Relaxed structures from a DFT study of C on O's site in Ga2O3 (C2/m); at a 4-fold site of O

They can include metastable forms, forms that only their symmetry keeps from distorting, and reference structures, such as a clean host or a free molecule. Many lattices were held, and may come from another functional. Learned potentials proposed many of the starting structures, and made any amorphous part.

A supercell with the defect (1 C, 32 Ga and 47 O atoms, charge -2), relaxed in r2SCAN:
80
Lattice="-7.5171 -1.5199 5.6388 -6.1283 7.5996 -0.0022 -4.7395 -7.5996 -5.6432" pbc="T T T"
O -8.831 -3.028 -5.276
Ga -6.957 -6.081 -4.589
Ga -6.961 -3.036 -4.579
O -5.04 -6.073 -4.291
O -11.16 -1.534 -4.316
Ga -10.156 -3.034 -3.955
Ga -10.187 -0.007 -4.021
O -7.27 -7.612 -3.44
O -7.298 -4.564 -3.412
O -7.338 -1.514 -3.439
O -9.762 -0.077 -2.264
O -9.747 3.11 -2.271
O -9.663 -6.083 -2.212
O -9.686 -3.047 -2.187
O -3.543 -1.51 -2.218
Ga -12.984 -3.084 -1.7
Ga -6.854 -1.485 -1.658
Ga -12.907 -0.008 -1.665
Ga -6.782 -4.56 -1.642
Ga -6.874 1.532 -1.611
O -11.956 -4.578 -1.354
O -5.843 -3.003 -1.403
O -11.985 -1.573 -1.405
O -5.79 -0.008 -1.43
O -11.906 1.515 -1.389
O -5.779 3.067 -1.427
Ga -10.021 -7.599 -1.07
Ga -10.035 -4.571 -1.052
Ga -9.953 1.519 -1.113
Ga -3.929 -3.03 -1.044
Ga -10.072 -1.531 -1.023
Ga -3.923 0 -1.05
O -8.138 -4.588 -0.354
O -14.294 -3.05 -0.359
O -8.179 -1.616 -0.376
O -14.266 0.001 -0.378
O -2.026 0.028 -0.365
O -8.165 4.661 -0.4
C -8.207 1.515 -0.311
O -10.21 -6.09 0.339
O -16.343 -1.51 0.337
O -10.228 -3.1 0.361
O -4.089 -1.478 0.355
O -10.327 -0.169 0.367
O -4.092 1.526 0.363
O -10.314 3.206 0.357
Ga -8.337 -3.019 1.041
Ga -8.36 0.075 0.996
Ga -14.44 1.523 1.049
Ga -8.353 2.958 0.99
Ga -8.327 6.056 1.019
Ga -14.464 -1.514 1.051
O -12.576 -4.546 1.345
O -6.446 -3.022 1.415
O -12.58 -1.547 1.379
O -12.533 1.526 1.376
O -6.401 -0.023 1.468
O -6.397 3.059 1.452
Ga -11.568 -6.062 1.616
Ga -11.559 -3.044 1.662
Ga -5.407 -1.528 1.671
Ga -11.579 -0.021 1.683
Ga -5.445 1.518 1.655
Ga -11.558 3.059 1.677
O -8.68 -4.552 2.197
O -8.694 -1.49 2.183
O -14.771 0.009 2.18
O -8.675 4.526 2.165
O -8.837 1.517 2.323
O -11.078 -0.003 3.447
O -11.068 3.061 3.449
O -11.029 6.066 3.439
Ga -8.222 -1.506 3.947
Ga -8.224 1.505 4.01
Ga -14.336 3.04 3.976
O -13.339 4.58 4.245
O -7.2 -0.006 4.29
Ga -11.432 1.524 4.585
Ga -11.438 4.564 4.598
O -9.561 1.522 5.323

A supercell with the defect (1 C, 32 Ga and 47 O atoms, charge -2), relaxed in HSE06:
80
Lattice="-7.5171 -1.5199 5.6388 -6.1283 7.5996 -0.0022 -4.7395 -7.5996 -5.6432" pbc="T T T"
O -8.829 -3.026 -5.265
Ga -6.955 -6.083 -4.59
Ga -6.96 -3.037 -4.578
O -5.034 -6.074 -4.296
O -11.154 -1.536 -4.322
Ga -10.163 -3.037 -3.958
Ga -10.192 -0.01 -4.029
O -7.245 -7.613 -3.44
O -7.275 -4.567 -3.411
O -7.314 -1.515 -3.438
O -9.782 -0.078 -2.272
O -9.768 3.11 -2.277
O -9.684 -6.082 -2.21
O -9.713 -3.047 -2.188
O -3.574 -1.511 -2.22
Ga -12.974 -3.081 -1.697
Ga -6.847 -1.49 -1.657
Ga -12.902 -0.008 -1.664
Ga -6.777 -4.562 -1.64
Ga -6.871 1.532 -1.606
O -5.848 -3.007 -1.397
O -11.99 -1.57 -1.398
O -5.8 -0.01 -1.419
O -11.908 1.513 -1.384
O -5.787 3.069 -1.416
O -11.961 -4.577 -1.349
Ga -10.022 -7.598 -1.071
Ga -10.037 -4.569 -1.051
Ga -3.929 -0.002 -1.052
Ga -9.951 1.518 -1.136
Ga -3.932 -3.033 -1.042
Ga -10.074 -1.529 -1.022
O -8.138 -4.592 -0.364
O -14.296 -3.05 -0.372
O -8.181 -1.624 -0.391
O -14.267 0.001 -0.388
O -2.028 0.03 -0.378
O -8.167 4.671 -0.416
C -8.22 1.516 -0.314
O -10.207 -6.089 0.35
O -16.338 -1.511 0.347
O -10.226 -3.105 0.373
O -4.086 -1.472 0.366
O -10.324 -0.187 0.383
O -4.089 1.526 0.373
O -10.311 3.225 0.374
Ga -8.332 -3.015 1.041
Ga -8.362 0.081 0.999
Ga -8.355 2.952 0.995
Ga -8.324 6.052 1.017
Ga -14.461 -1.513 1.054
Ga -14.435 1.525 1.052
O -12.573 -4.548 1.34
O -6.441 -3.017 1.411
O -12.577 -1.549 1.377
O -12.526 1.527 1.372
O -6.388 3.055 1.446
O -6.393 -0.018 1.462
Ga -11.575 -6.062 1.611
Ga -11.566 -3.046 1.658
Ga -5.413 -1.523 1.668
Ga -11.586 -0.024 1.679
Ga -5.446 1.519 1.656
Ga -11.565 3.063 1.674
O -8.653 -4.549 2.199
O -8.668 -1.489 2.185
O -14.746 0.01 2.182
O -8.647 4.526 2.168
O -8.817 1.516 2.332
O -11.105 -0.003 3.445
O -11.093 3.06 3.447
O -11.052 6.068 3.437
Ga -8.215 -1.504 3.948
Ga -8.219 1.506 4.018
Ga -14.33 3.044 3.977
O -13.341 4.583 4.249
O -7.204 -0.005 4.296
Ga -11.438 1.523 4.582
Ga -11.438 4.564 4.595
O -9.565 1.522 5.316

A supercell with the defect (1 C, 32 Ga and 47 O atoms, charge -2), relaxed in PBEsol:
80
Lattice="-7.5171 -1.5199 5.6388 -6.1283 7.5996 -0.0022 -4.7395 -7.5996 -5.6432" pbc="T T T"
O -8.832 -3.028 -5.277
Ga -6.956 -6.082 -4.587
Ga -6.961 -3.036 -4.576
O -5.037 -6.074 -4.29
O -11.157 -1.536 -4.317
Ga -10.155 -3.035 -3.953
Ga -10.187 -0.008 -4.019
O -7.276 -7.613 -3.441
O -7.305 -4.565 -3.411
O -7.345 -1.514 -3.44
O -9.752 -0.075 -2.263
O -9.737 3.106 -2.27
O -9.656 -6.082 -2.21
O -9.68 -3.046 -2.186
O -3.538 -1.512 -2.218
Ga -12.983 -3.082 -1.702
Ga -6.854 -1.487 -1.66
Ga -12.909 -0.008 -1.667
Ga -6.783 -4.561 -1.643
Ga -6.875 1.532 -1.611
O -11.959 -4.576 -1.354
O -5.845 -3.005 -1.405
O -11.987 -1.571 -1.409
O -5.795 -0.009 -1.432
O -11.908 1.514 -1.391
O -5.782 3.067 -1.428
Ga -10.022 -7.599 -1.072
Ga -10.037 -4.57 -1.054
Ga -3.926 -0.002 -1.053
Ga -9.956 1.517 -1.109
Ga -3.93 -3.033 -1.047
Ga -10.074 -1.529 -1.025
O -8.138 -4.587 -0.352
O -14.294 -3.049 -0.36
O -8.179 -1.612 -0.376
O -14.265 0.002 -0.377
O -2.026 0.026 -0.366
O -8.165 4.658 -0.4
C -8.207 1.516 -0.306
O -10.211 -6.089 0.339
O -16.343 -1.509 0.336
O -10.229 -3.097 0.362
O -4.089 -1.481 0.354
O -10.33 -0.163 0.364
O -4.092 1.525 0.361
O -10.317 3.2 0.354
Ga -8.334 -3.018 1.043
Ga -8.358 0.076 0.999
Ga -8.35 2.957 0.992
Ga -8.325 6.055 1.02
Ga -14.463 -1.514 1.053
Ga -14.439 1.524 1.054
O -12.574 -4.548 1.345
O -6.443 -3.019 1.417
O -12.577 -1.548 1.378
O -12.531 1.527 1.378
O -6.397 -0.02 1.469
O -6.393 3.058 1.453
Ga -11.569 -6.063 1.618
Ga -11.56 -3.045 1.663
Ga -5.406 -1.525 1.672
Ga -11.581 -0.022 1.683
Ga -5.442 1.519 1.657
Ga -11.558 3.061 1.678
O -8.685 -4.55 2.198
O -8.698 -1.487 2.181
O -14.773 0.009 2.181
O -8.679 4.524 2.164
O -8.845 1.517 2.325
O -11.075 -0.004 3.446
O -11.063 3.061 3.449
O -11.021 6.067 3.44
Ga -8.222 -1.504 3.944
Ga -8.225 1.506 4.009
Ga -14.335 3.042 3.975
O -13.341 4.582 4.244
O -7.203 -0.005 4.29
Ga -11.434 1.524 4.581
Ga -11.439 4.565 4.596
O -9.562 1.522 5.325

A supercell with the defect (1 C, 32 Ga and 47 O atoms, charge -2), relaxed in RPBE:
80
Lattice="-7.5171 -1.5199 5.6388 -6.1283 7.5996 -0.0022 -4.7395 -7.5996 -5.6432" pbc="T T T"
O -8.843 -3.029 -5.289
Ga -6.968 -6.081 -4.575
Ga -6.967 -3.036 -4.567
O -5.046 -6.074 -4.276
O -11.164 -1.532 -4.302
Ga -10.18 -0.004 -4.012
Ga -10.146 -3.03 -3.948
O -7.328 -7.613 -3.431
O -7.352 -4.564 -3.404
O -7.39 -1.514 -3.435
O -9.695 -0.074 -2.266
O -9.681 3.104 -2.275
O -9.611 -6.082 -2.223
O -9.623 -3.046 -2.192
O -3.486 -1.509 -2.224
Ga -12.995 -3.085 -1.707
Ga -6.862 -1.483 -1.663
Ga -12.911 -0.008 -1.667
Ga -6.785 -4.561 -1.643
Ga -6.88 1.533 -1.609
O -5.786 -0.008 -1.452
O -11.954 -4.577 -1.366
O -5.837 -3.001 -1.424
O -11.977 -1.576 -1.433
O -11.897 1.514 -1.409
O -5.773 3.067 -1.446
Ga -10.013 -7.599 -1.084
Ga -10.027 -4.571 -1.066
Ga -3.921 -3.033 -1.06
Ga -3.918 -0.002 -1.058
Ga -9.94 1.518 -1.094
Ga -10.065 -1.529 -1.035
O -8.166 -1.604 -0.357
O -14.254 0.002 -0.363
O -8.155 4.648 -0.382
O -8.127 -4.584 -0.34
O -14.284 -3.048 -0.345
O -2.018 0.025 -0.349
C -8.189 1.515 -0.292
O -10.219 -6.089 0.325
O -10.238 -3.093 0.346
O -16.354 -1.508 0.324
O -4.101 -1.485 0.341
O -10.343 -0.144 0.341
O -10.333 3.181 0.33
O -4.107 1.525 0.35
Ga -8.361 0.075 1.001
Ga -8.355 2.96 0.993
Ga -8.335 6.057 1.032
Ga -8.343 -3.021 1.052
Ga -14.472 -1.513 1.06
Ga -14.45 1.521 1.063
O -12.578 -4.548 1.36
O -6.449 -3.024 1.431
O -12.581 -1.546 1.385
O -12.54 1.525 1.388
O -6.408 -0.027 1.49
O -6.405 3.066 1.475
Ga -11.561 -6.065 1.622
Ga -11.553 -3.044 1.666
Ga -5.398 -1.531 1.677
Ga -11.571 -0.02 1.687
Ga -5.448 1.52 1.655
Ga -11.549 3.055 1.681
O -8.734 -4.551 2.204
O -8.75 -1.487 2.186
O -14.828 0.008 2.189
O -8.737 4.523 2.168
O -8.895 1.518 2.326
O -11.029 -0.006 3.442
O -11.019 3.064 3.445
O -10.971 6.065 3.435
Ga -8.233 -1.504 3.941
Ga -8.231 1.505 3.998
Ga -14.343 3.039 3.973
O -13.339 4.582 4.233
O -7.199 -0.006 4.279
Ga -11.423 1.525 4.576
Ga -11.435 4.566 4.592
O -9.552 1.521 5.335
